Relaxed structures: amorphous In18Sb6Se76

A learned potential made each cell by melting and quenching, and DFT then relaxed it at 0 K.

A cell of the glass, with its volume free (In18Sb6Se76), relaxed in r2SCAN+rVV10:
100
Lattice="14.3471 0 0 0 14.3471 0 0 0 14.3471" pbc="T T T"
Se 5.824 2.804 0.026
Se 1.999 2.825 0.066
Se 9.317 4.651 0.265
Se 3.328 5.768 0.291
In 10.803 13.841 0.391
Se 9.914 11.349 0.543
Sb 7.309 11.718 0.545
Se 8.696 0.912 1.157
Se 0.376 10.931 1.23
Se 4.637 7.549 1.285
Se 13.01 2.794 1.489
Se 9.997 7.552 1.5
Sb 12.294 9.195 1.524
Se 7.946 8.706 1.856
Se 10.837 3.616 2.04
In 4.056 3.796 2.024
In 2.766 10.285 2.006
In 3.221 13.958 2.096
Se 13.506 7.025 2.268
Se 7.651 13.592 2.428
Se 0.883 0.403 2.813
Se 6.054 5.358 2.985
Se 11.585 13.876 3.014
Se 4.615 1.528 3.214
Se 3.253 7.986 3.188
In 13.77 12.402 3.201
In 11.409 5.938 3.415
In 9.871 11.837 3.415
Se 3.957 11.948 3.515
Se 7.925 9.996 3.783
Se 12.011 10.214 3.903
Se 7.944 3.686 4.074
Se 2.29 4.446 4.093
In 2.309 1.828 4.706
Se 9.319 1.761 4.992
In 4.612 5.088 5.161
Se 10.059 7.447 5.187
Se 13.142 0.962 5.285
Se 12.788 4.574 5.353
Se 1.626 9.593 5.433
Se 0.022 7.999 5.521
Se 0.786 11.995 5.595
In 8.391 5.501 5.91
Se 5.402 14.019 5.874
Se 9.555 12.45 6.184
In 11.213 2.772 6.514
In 7.904 0.171 6.609
Se 6.173 6.755 6.639
Se 0.643 1.401 6.729
In 11.858 13.531 6.741
Se 5.62 3.259 6.818
Se 6.486 10.846 6.859
Se 4.213 1.394 6.987
In 11.676 6.365 6.978
Se 13.49 11.547 7.243
Se 4.228 11.274 7.351
Se 13.717 7.71 7.841
Se 9.859 4.717 8.013
Se 2.837 5.853 7.963
Se 3.372 9.331 8.399
Se 11.784 1.132 8.576
In 5.303 5.395 8.792
Se 8.444 8.834 8.843
Se 7.447 10.991 8.995
Se 7.363 0.576 9.078
Se 10.649 9.196 9.186
Se 1.52 4.396 9.263
Sb 1.892 12.927 9.299
In 9.661 0.783 10.045
Se 4.334 13.593 10.025
Se 0.597 0.469 10.381
Se 6.856 3.975 10.434
Se 12.579 6.44 10.591
Se 5.483 7.316 10.684
Se 3.573 9.91 10.657
Se 12.235 12.568 10.777
Se 4.173 1.402 10.998
Se 1.56 11.061 11.132
Sb 7.866 6.499 11.16
Se 0.636 7.541 11.162
Se 10.219 3.136 11.355
Se 1.841 5.313 11.374
Se 10.097 13.12 11.721
Se 10.529 9.428 11.781
Se 13.736 3.2 11.939
Se 8.326 9.251 12.145
Se 12.007 1.724 12.362
Se 11.494 7.116 12.413
In 1.895 0.932 12.546
Sb 5.17 4.704 12.567
Se 13.349 12.011 12.747
Se 7.246 13.172 12.731
In 5.355 0.509 13.209
Se 8.731 2.878 13.214
Se 0.297 8.268 13.202
Se 7.083 6.17 13.649
Se 3.266 13.364 13.888
Se 13.366 14.048 13.95
Sb 14.286 4.419 14.248
Se 4.104 9.401 14.237

A cell of the glass, with its volume free (In18Sb6Se76), relaxed in r2SCAN+rVV10:
100
Lattice="14.3047 0 0 0 14.3047 0 0 0 14.3047" pbc="T T T"
Se 1.445 11.252 0.058
In 0.938 2.998 0.456
Se 12.385 13.238 0.86
Se 6.726 4.242 1.082
Se 4.096 13.784 1.215
Se 3.146 4.199 1.257
Se 13.446 4.845 1.34
Se 5.33 9.911 1.362
Se 12.722 9.841 1.595
In 0.571 13.15 1.678
Se 8.276 8.182 1.925
Se 7.444 0.171 1.953
Se 1.947 8.49 2.111
Se 11.182 11.606 2.103
In 6.964 11.739 2.271
Se 9.879 0.172 2.404
Se 11.858 7.465 2.536
Se 1.373 1.158 2.67
Se 11.393 4.771 2.655
In 3.497 10.542 3.216
Se 5.038 6.315 3.263
Se 4.734 12.984 3.395
Se 10.007 8.485 3.546
In 0.088 9.662 3.62
Se 13.829 1.753 3.985
Se 1.253 11.936 4.023
Se 1.16 4.941 4.089
In 2.586 7.175 4.298
Se 8.611 5.789 4.412
Se 8.272 11.055 4.351
Se 3.79 2.258 4.556
Se 6.155 7.835 4.722
Se 10.382 0.289 4.762
Se 11.667 3.88 4.825
Se 7.85 3.545 4.859
In 5.415 4.251 4.917
Se 12.263 13.248 5.046
Se 4.265 9.177 5.38
Sb 13.421 6.135 5.621
Se 11.645 11.046 5.684
Se 0.662 8.343 5.841
In 7.015 12.46 6.05
Se 7.288 0.741 6.102
Se 0.335 1.41 6.219
In 2.076 3.601 6.277
In 4.737 0.768 6.492
In 9.84 5.359 6.714
Se 3.896 5.615 6.722
Se 4.443 12.489 6.927
Se 11.472 7.379 7.047
Se 10.357 2.89 7.512
In 12.92 2.896 7.726
Se 0.132 5.037 7.775
Se 11.783 10.956 8.077
Se 8.243 11.692 8.324
Se 3.321 2.051 8.391
Se 8.037 6.169 8.644
Se 9.133 8.251 8.601
Se 13.61 9.661 8.622
Se 1.203 11.094 8.787
Sb 8.87 14.209 8.753
Se 5.323 3.199 8.999
Se 4.477 5.366 9.045
Se 5.313 9.513 9.141
In 5.722 12.246 9.322
Se 12.462 13.872 9.482
Se 13.433 1.73 10.026
Se 6.711 0.292 10.092
In 2.772 9.443 10.133
Se 1.562 7.117 10.206
Se 11.498 5.135 10.465
Sb 10.741 2.584 10.788
Se 10.538 13.641 10.821
Se 9.153 8.72 10.883
Se 3.156 0.387 11.039
Se 3.677 12.378 11.169
In 9.085 5.923 11.49
Se 12.949 8.705 11.498
In 6.24 9.121 11.585
Se 8.145 3.347 11.784
Se 4.857 5.531 12.077
Se 0.55 11.71 12.202
Se 0.697 4.239 12.306
Se 12.672 10.88 12.31
Se 3.728 9.253 12.591
Se 6.866 11.571 12.618
Sb 1.748 6.617 12.726
Se 6.698 6.783 12.787
In 12.383 4.938 13.046
Se 11.639 2.311 13.214
Se 2.678 0.76 13.291
Se 13.542 7.502 13.443
Se 0.285 0.768 13.464
Sb 4.919 3.428 13.852
In 4.251 11.6 13.876
Se 7.775 0.636 13.995
Se 10.065 5.914 13.965
Se 8.713 11.344 14.197
Sb 8.957 3.195 14.285
Se 9.244 8.999 14.274

A cell of the glass, with its volume free (In18Sb6Se76), relaxed in r2SCAN+rVV10:
100
Lattice="14.165 0 0 0 14.165 0 0 0 14.165" pbc="T T T"
Se 1.994 3.729 0.021
Se 3.268 10.056 0.19
Se 9.591 13.339 0.233
Se 9.76 5.871 0.337
Se 0.156 10.477 0.344
Se 6.309 12.193 0.418
Sb 12.172 13.258 0.527
Se 12.411 3.469 0.658
Se 3.89 2.509 0.861
Se 12.101 10.716 1.228
In 7.822 10.328 1.405
Se 8.876 2.847 1.464
In 1.567 8.351 1.485
Sb 3.869 12.126 1.57
Se 0.963 0.554 1.776
Se 13.813 6.458 2.266
Se 6.712 8.188 2.462
Se 11.641 2.426 2.619
In 8.783 6.654 2.602
Se 3.462 6.854 2.639
Se 2.805 1.724 2.748
Se 8.018 1.143 2.792
Se 1.113 12.561 2.844
Se 5.953 3.855 3.285
Sb 1.669 5.167 3.477
Se 4.527 10.605 3.673
Se 10.615 8.147 3.796
Se 0.838 9.685 3.762
Se 8.536 11.437 3.808
Se 13.596 2.282 4.089
Se 8.377 4.471 4.115
Se 12.325 12.458 4.602
In 13.413 7.695 4.701
Se 5.422 14.132 4.704
Se 9.449 1.033 4.76
In 3.031 8.504 4.922
In 6.934 9.518 4.908
Se 1.682 13.29 5.038
Se 4.752 4.063 5.17
Se 11.772 5.281 5.538
In 10.631 10.636 5.577
Se 1.377 6.422 5.785
Se 9.302 8.263 5.834
In 4.083 12.102 5.902
In 7.688 13.357 5.933
Se 12.37 2.924 5.955
Se 5.332 7.632 5.991
In 0.253 11.181 6.168
Se 7.799 4.947 6.342
Se 2.157 2.776 6.636
Se 12.682 9.247 6.735
In 4.786 1.665 6.77
Sb 11.783 13.808 6.781
In 8.752 2.58 6.972
Se 2.643 10.111 7.067
Se 6.387 11.134 7.076
Se 9.768 12.3 7.487
Se 11.686 6.043 7.748
Se 7.113 0.848 7.976
Sb 1.209 0.713 8.136
Se 3.068 4.559 8.234
Se 3.504 13.718 8.204
In 5.207 8.928 8.325
Se 13.527 12.547 8.334
Se 13.823 5.165 8.462
Se 10.647 3.141 8.733
Se 7.706 7.806 8.99
Se 4.707 3.148 9.114
Se 6.58 5.656 9.259
Se 0.763 8.049 9.262
Se 4.396 6.474 9.603
Se 11.336 1.103 9.703
Se 11.161 10.095 10.06
Se 1.091 10.227 10.161
Se 13.321 4.483 10.648
Se 7.718 11.328 10.614
Se 9.344 0.266 10.671
Se 1.047 1.363 10.73
Se 10.774 7.914 10.817
Se 4.371 9.875 10.758
Se 6.282 0.432 11.249
Se 8.591 3.779 11.433
In 0.084 6.768 11.409
In 7.913 8.841 11.546
Se 3.069 0.894 11.697
In 13.395 10.326 11.924
In 5.54 12.127 11.976
In 9.878 11.833 12.055
Se 12.461 12.781 12.099
Se 5.42 8.395 12.239
Se 2.961 12.85 12.562
Se 3.108 5.152 12.68
Se 12.267 7.984 12.722
Se 6.877 4.438 12.861
Sb 9.293 1.68 13.037
Se 2.086 7.255 13.042
Se 12.117 1.901 13.126
Se 6.636 1.314 13.368
Se 7.771 6.57 13.435
Se 9.443 9.612 13.667

A cell of the glass, with its volume free (In18Sb6Se76), relaxed in r2SCAN+rVV10:
100
Lattice="14.3273 0 0 0 14.3273 0 0 0 14.3273" pbc="T T T"
Se 12.913 4.412 0.007
Sb 10.862 13.698 0.095
Se 1.826 12.768 0.22
Se 6.819 6.052 0.733
Se 4.132 10.032 0.802
Se 7.373 2.436 1.065
Se 10.396 5.982 1.103
Se 8.562 12.741 1.139
Se 0.949 7.849 1.218
In 5.094 1.154 1.468
Se 10.959 1.473 1.756
Se 3.87 4.366 1.858
Sb 7.57 8.354 1.917
Se 12.379 12.224 1.906
Se 2.844 2.277 2.254
Se 13.126 8.237 2.264
Se 5.096 8.702 2.58
Se 13.951 4.315 2.837
Se 0.387 0.561 2.92
In 8.562 0.841 2.951
In 10.031 11.626 3
Se 2.097 7.058 3.094
Se 1.579 10.887 3.161
In 7.289 4.899 3.256
Se 5.844 12.15 3.327
Se 6.028 0.137 3.842
Sb 11.296 3.773 3.753
In 12.208 14.218 3.815
Se 4.745 4.906 3.959
Se 8.042 7.267 4.139
In 13.335 10.457 4.157
Se 10.796 9.528 4.275
In 14.034 6.422 4.476
In 1.33 13.075 4.543
Se 8.629 3.111 4.592
In 0.405 2.545 4.726
Se 9.73 13.544 4.783
In 2.473 9.084 4.994
Se 11.462 5.891 5.376
Se 6.111 11.051 5.382
Se 12.156 2.071 5.538
Se 13.34 12.619 5.758
Se 14.299 8.689 5.907
Se 3.97 6.954 6.046
Se 3.151 14.06 6.109
Se 0.765 4.838 6.41
Se 3.981 10.838 6.422
Se 1.899 1.594 6.729
Se 5.727 3.247 6.656
Sb 10.291 10.943 7.16
Se 8.442 9.148 7.328
Sb 12.728 4.683 7.52
Se 6.882 1.448 7.632
Se 1.308 10.827 7.909
Se 3.924 3.727 8.102
Se 9.053 5.571 8.352
Se 3.773 7.467 8.364
Se 8.74 12.966 8.381
Se 12.609 7.058 8.581
Se 1.221 7.273 8.744
Se 9.882 3.441 8.795
Sb 6.693 11.439 8.924
Se 12.246 1.185 9.21
Se 1.83 12.671 9.301
Se 4.723 5.497 9.403
Se 11.431 10.152 9.436
Se 7.935 2.267 9.537
Se 12.325 13.209 9.635
In 9.226 8.814 9.82
Se 1.115 9.322 9.763
Se 0.2 4.131 9.913
Se 5.446 13.501 9.976
Se 8.895 6.398 10.597
Se 3.678 12.15 10.797
In 9.944 12.442 10.797
Se 1.499 0.832 10.957
In 12.917 5.983 10.968
Se 7.855 10.677 11.184
In 13.378 2.225 11.361
In 14.207 13.121 11.577
Se 5.596 2.686 11.718
Se 5.416 8.288 11.974
Se 9.558 0.454 12.232
Se 1.677 5.127 12.213
Se 3.145 8.074 12.17
Se 11.558 4.13 12.341
Se 13.436 8.067 12.414
In 3.108 0.077 12.936
Se 1.096 11.255 12.908
Se 11.336 11.381 12.904
In 7.145 1.073 13.066
Se 13.151 0.434 13.402
Se 3.98 2.568 13.456
Se 5.72 10.229 13.501
Se 0.693 3.532 13.629
Se 8.764 5.564 13.799
Se 3.014 6.397 13.835
Se 9.923 9.833 13.958
Se 5.502 13.544 13.977
In 11.739 7.958 14.308

A cell of the glass, with its volume free (In18Sb6Se76), relaxed in r2SCAN+rVV10:
100
Lattice="14.3515 0 0 0 14.3515 0 0 0 14.3515" pbc="T T T"
Se 10.06 8.277 0.177
Se 2.143 11.355 0.19
Se 6.664 5.411 0.411
Se 10.527 3.978 0.668
Se 2.2 8.266 0.691
Se 6.36 9.091 1.054
Se 13.887 0.013 1.238
In 8.668 10.445 1.375
In 0.035 4.622 1.484
Se 7.254 12.98 1.651
In 9.675 14.065 1.727
In 11.132 6.43 1.843
Se 11.017 11.801 1.778
Sb 3.649 3.905 2.038
Se 2.113 6.254 2.003
Se 14.046 12.381 2.6
In 6.9 7.136 2.76
Se 9.451 1.757 3.333
Se 12.411 4.458 3.343
Se 1.578 3.484 3.408
Se 0.218 9.181 3.417
Se 5.066 1.725 3.465
Se 12.307 8.411 3.611
Se 9.217 6.544 3.723
Se 1.679 12.973 3.705
Sb 6.904 3.587 3.808
Se 8.743 10.276 4.244
Se 5.019 10.642 4.152
In 7.024 12.361 4.173
Se 5.272 5.715 4.3
Se 1.217 0.684 4.761
Se 6.723 9.144 4.871
Se 11.015 1.714 5.103
In 13.114 6.232 5.065
Se 11.872 12.716 5.086
Sb 4.533 0.067 5.535
Se 1.321 6.509 5.603
Se 1.044 8.902 5.573
Se 7.001 14.022 6.104
Se 7.407 3.196 6.274
Se 10.425 14.136 6.313
Sb 9.606 4.967 6.352
Se 3.542 3.625 6.483
Se 13.4 11.962 6.66
Se 12.468 9.768 6.983
In 5.718 5.272 7.131
Se 11.628 6.887 7.088
Se 0.839 0.507 7.169
Se 13.923 3.963 7.218
Se 8.01 6.792 7.416
Se 4.235 1.685 7.595
Se 13.244 1.7 7.575
Se 10.331 10.248 7.799
Se 6.676 10.557 7.849
Se 3.42 12.55 8.041
In 1.954 5.064 8.227
Se 4.383 10.388 8.173
Se 3.816 7.035 8.253
Se 10.072 3.775 8.713
In 12.31 5.279 9.119
Se 0.275 9.895 9.382
Se 6.013 4.154 9.591
In 8.267 5.54 9.865
Se 14.104 12.74 9.937
Se 0.23 6.595 10.019
Se 7.372 11.156 10.038
Se 10.622 10.449 10.116
Se 8.243 13.346 10.1
Se 10.911 12.737 10.411
In 4.166 13.221 10.446
Se 0.553 0.583 10.525
Se 5.764 0.938 10.496
Se 2.19 3.495 10.455
In 4.86 6.286 10.543
Se 10.88 6.954 10.9
In 12.899 8.682 10.979
Se 1.94 9.932 11.022
Se 7.06 7.722 11.113
Se 12.887 3.467 11.215
Se 0.606 4.684 11.738
Se 9.002 3.766 11.827
Se 2.265 14.239 12.01
Se 5.179 11.623 12.293
Sb 0.664 11.865 12.358
Se 3.275 5.853 12.53
Se 5.925 1.01 12.842
In 11.344 5.031 12.755
In 7.659 13.388 12.876
Se 8.742 10.986 13.035
Se 13.069 10.139 13.172
In 11.114 12.187 13.398
Se 13.302 13.844 13.398
Se 9.9 0.388 13.555
Se 3.933 7.906 13.554
In 7.693 7.564 13.664
Se 0.675 2.773 13.935
Se 3.936 12.706 14.043
Sb 8.152 3.287 14.234
Se 13.153 6.393 14.245
Se 2.946 2.443 14.292

A cell of the glass, with its volume free (In18Sb6Se76), relaxed in r2SCAN+rVV10:
100
Lattice="14.244 0 0 0 14.244 0 0 0 14.244" pbc="T T T"
In 4.54 13.654 0.002
Se 4.201 3.961 0.105
In 1.012 12.653 0.444
Se 11.914 3.2 0.59
Se 9.401 9.003 0.634
Se 12.967 9.229 0.758
Se 7.083 12.061 0.759
Se 7.929 4.808 0.961
Se 3.367 11.609 1.055
Se 1.267 3.36 1.472
Se 11.099 10.399 1.494
Se 13.361 14.083 1.585
Se 7.642 6.781 2.13
Se 6.259 10.168 2.113
Se 6.085 2.424 2.292
Se 4.342 0.803 2.375
Se 3.973 7.451 2.465
Se 7.726 13.442 2.537
In 3.088 4.921 2.59
Se 1.755 8.998 2.708
Se 0.143 11.093 2.738
Se 9.72 2.13 3.019
In 14.014 4.159 3.423
Se 12.425 6.173 3.412
Se 7.855 9.951 3.777
Se 5.148 3.829 3.92
Sb 5.491 13.058 3.906
Se 11.091 0.875 4.345
Se 9.13 4.065 4.286
Se 1.52 12.228 4.353
Se 13.418 1.801 4.601
In 6.975 5.956 4.57
Sb 3.271 10.18 4.578
Se 4.687 7.422 4.725
Se 1.676 5.258 4.894
In 0.131 7.466 5.034
Se 12.643 9.505 5.174
Se 6.499 0.627 5.54
Se 6.779 10.986 5.627
Se 9.458 7.135 5.754
Se 2.521 1.653 5.857
Sb 11.305 5.201 5.923
Se 12.976 13.222 6.366
Se 2.026 8.99 6.512
In 0.194 10.982 6.598
Se 13.262 2.658 6.789
In 8.156 13.108 6.833
Sb 8.151 3.03 6.966
Se 6.422 5.064 7.044
Se 10.02 11.135 7.098
Se 3.966 12.344 7.221
Se 2.691 3.423 7.437
Se 13.224 6.42 7.411
In 4.533 0.672 7.521
In 11.891 8.709 7.574
In 0.617 0.558 7.697
Se 9.949 0.635 7.804
In 8.359 6.617 8.248
Se 6.426 8.617 8.305
Se 1.892 12.405 8.32
Se 9.929 4.322 8.366
Sb 11.718 12.595 8.605
Se 6.563 1.991 9.052
In 8.383 10.212 9.052
Se 13.321 10.419 9.059
Se 6.947 12.566 9.123
Se 2.795 1.829 9.238
Se 10.205 8.212 9.492
Se 1.273 7.504 9.735
Se 12.584 2.577 9.882
In 8.634 0.239 10.057
Se 3.075 9.012 10.092
Se 13.586 0.495 10.166
Se 0.06 4.201 10.288
Se 4.228 5.166 10.43
In 5.524 7.585 10.614
Se 7.818 6.166 10.897
In 6.652 3.833 11.02
Se 2.414 13.615 11.344
Se 9.252 2.731 11.402
Se 10.241 12.599 11.459
Se 4.311 12.184 11.618
Se 8.489 10.988 11.762
In 14.174 7.754 11.925
Se 0.479 11.712 12.228
Se 12.149 6.063 12.304
Se 0.72 3.555 12.4
In 2.828 5.338 12.584
Se 9.616 9.049 12.569
Se 7.528 0.053 12.681
Se 5.555 1.309 12.669
Sb 3.227 9.941 12.714
Se 12.996 10.042 12.72
Se 5.682 9.057 12.817
Se 2.174 0.591 13.398
Se 9.081 1.64 13.475
Se 6.199 5.043 13.577
Se 1.734 7.324 13.789
Se 13.443 5.052 13.956
Se 12.459 1.092 14.074
